Relaxed structures: Pm-3m HoTl(100) on I4/mmm In(110)

4 cells of HoTl(100) on 5 of In(110), with [001] along [3-3-1]; the film is strained by +0.0% and −0.9% in the plane and +1.0% along its normal. The learned potential PET-MAD placed the film on the substrate, for up to three pairs of terminations. DFT then relaxed up to 6 Å on each side of the interface, with the rest of the substrate held and the rest of the film rigid, and the same atoms of each slab alone.

The strained slab of Pm-3m HoTl(100) alone (16 Ho and 16 Tl atoms), relaxed in r2SCAN+rVV10:
32
Lattice="3.2605 6.6448 0 -6.6761 3.3224 0 0 0 26.88" pbc="T T F"
Ho -0.017 0.04 6.959
Ho -3.353 1.705 6.959
Ho 1.611 3.364 6.958
Ho -1.726 5.029 6.958
Tl -0.871 2.535 8.676
Tl -4.209 4.196 8.676
Tl 0.759 5.857 8.676
Tl -2.579 7.518 8.676
Ho -0.017 0.047 10.666
Ho -3.358 1.703 10.666
Ho 1.616 3.368 10.666
Ho -1.725 5.024 10.666
Tl -0.87 2.536 12.587
Tl -4.208 4.197 12.587
Tl 0.76 5.859 12.587
Tl -2.578 7.52 12.587
Ho -0.016 0.044 14.471
Ho -3.354 1.706 14.471
Ho 1.614 3.367 14.471
Ho -1.724 5.028 14.471
Tl -0.866 2.54 16.427
Tl -4.204 4.201 16.427
Tl 0.764 5.862 16.427
Tl -2.574 7.523 16.427
Ho -0.016 0.044 18.293
Ho -3.354 1.705 18.293
Ho 1.614 3.366 18.293
Ho -1.724 5.028 18.293
Tl -0.867 2.533 20.04
Tl -4.205 4.194 20.04
Tl 0.763 5.855 20.04
Tl -2.575 7.516 20.04

The interface (16 Ho, 25 In and 16 Tl atoms), relaxed in r2SCAN+rVV10:
57
Lattice="3.2605 6.6448 0 -6.6761 3.3224 0 0 0 38.4" pbc="T T F"
In -6.675 3.321 6.633
In -3.352 3.321 6.633
In -0.03 3.321 6.633
In -3.383 6.644 6.633
In -0.061 6.643 6.633
In -1.676 1.656 8.969
In -5.029 4.978 8.969
In -1.707 4.978 8.969
In 1.616 4.978 8.969
In -1.738 8.301 8.969
In 0 0 11.304
In -3.354 3.322 11.304
In -0.031 3.322 11.304
In -3.385 6.645 11.304
In -0.062 6.645 11.304
In -5.037 5.001 13.875
In -1.738 1.664 13.967
In -1.649 5.009 13.96
In 1.611 5.06 13.966
In -1.739 8.266 13.96
In -6.622 3.317 16.345
In -0.064 3.324 16.343
In -3.313 3.357 16.33
In -3.431 6.685 16.328
In -0.064 6.669 16.947
Tl -0.824 0.96 19.073
Tl -4.228 2.562 19.088
Tl 0.848 4.186 19.088
Tl -2.557 5.793 19.076
Ho -0.061 6.696 20.877
Ho -3.397 8.361 20.936
Ho -1.692 3.374 20.99
Ho -5.026 5.037 20.987
Tl -0.846 0.847 22.94
Tl -4.161 2.527 22.941
Tl 0.78 4.222 22.94
Tl -2.535 5.903 22.942
Ho -1.691 3.374 24.863
Ho -5.029 5.035 24.863
Ho -0.06 6.697 24.863
Ho -3.399 8.358 24.863
Tl -0.837 0.882 26.747
Tl -4.175 2.544 26.747
Tl 0.793 4.205 26.747
Tl -2.545 5.866 26.747
Ho -1.693 3.371 28.659
Ho -5.031 5.033 28.659
Ho -0.063 6.694 28.659
Ho -3.401 8.355 28.659
Tl -0.84 0.877 30.698
Tl -4.178 2.538 30.698
Tl 0.79 4.2 30.698
Tl -2.547 5.861 30.698
Ho -1.697 3.362 32.478
Ho -5.035 5.023 32.478
Ho -0.066 6.684 32.478
Ho -3.405 8.345 32.478

The strained slab of Pm-3m HoTl(100) alone (16 Ho and 16 Tl atoms), relaxed in r2SCAN+rVV10:
32
Lattice="3.2605 6.6448 0 -6.6761 3.3224 0 0 0 26.88" pbc="T T F"
Tl -0.732 0.919 6.815
Tl -4.205 2.649 6.817
Tl 0.842 4.124 6.816
Tl -2.63 5.854 6.821
Ho -0.052 6.71 8.398
Ho -1.682 3.386 8.513
Ho -3.392 8.372 8.536
Ho -5.022 5.048 8.681
Tl -0.878 0.883 10.485
Tl -4.149 2.51 10.483
Tl 0.782 4.264 10.484
Tl -2.489 5.89 10.483
Ho -1.684 3.387 12.438
Ho -5.022 5.048 12.438
Ho -0.054 6.709 12.438
Ho -3.392 8.37 12.438
Tl -0.83 0.895 14.322
Tl -4.168 2.556 14.322
Tl 0.8 4.217 14.322
Tl -2.538 5.878 14.322
Ho -1.686 3.384 16.234
Ho -5.024 5.045 16.234
Ho -0.056 6.706 16.234
Ho -3.394 8.367 16.234
Tl -0.833 0.89 18.273
Tl -4.171 2.551 18.273
Tl 0.797 4.212 18.273
Tl -2.541 5.873 18.273
Ho -1.69 3.374 20.053
Ho -5.028 5.035 20.053
Ho -0.06 6.697 20.053
Ho -3.398 8.358 20.053
